Relaxed structures: NiIn with Fe on 4 of 12 Ni sites and Bi on 6 of 12 In sites

The cell and atoms relaxed within their starting symmetry. The learned potential PET-MAD chose the sites of any additives.

The crystal (Bi6Fe4In6Ni8), relaxed in r2SCAN:
24
Lattice="7.0063 -0.0051 0.0107 -1.2947 6.825 0.0071 -2.8417 -3.3978 9.3958" pbc="T T T"
Bi 3.229 3.793 0.043
Fe 0.735 5.16 0.188
In -0.602 3.242 1.647
In 3.505 0.149 1.657
Fe -0.246 5.973 2.23
Ni 1.808 4.27 2.271
Ni -1 0.811 2.417
Ni 3.938 2.565 2.436
In 1.467 1.736 3.141
Bi 4.276 5.087 3.232
Bi 0.812 5.147 4.58
Ni 0.036 0.02 4.736
In -2.056 1.7 4.726
Ni 2.858 3.394 4.758
In 1.436 1.711 6.153
In -1.428 -1.697 6.261
Fe 3.007 -2.502 6.977
Fe 1.118 -0.882 6.997
Ni -0.918 0.827 7.012
Ni 3.798 2.586 7.022
Bi 3.652 0.019 7.863
Bi -0.789 3.41 7.85
Ni 2.078 -1.674 9.391
Bi 2.432 3.042 9.382
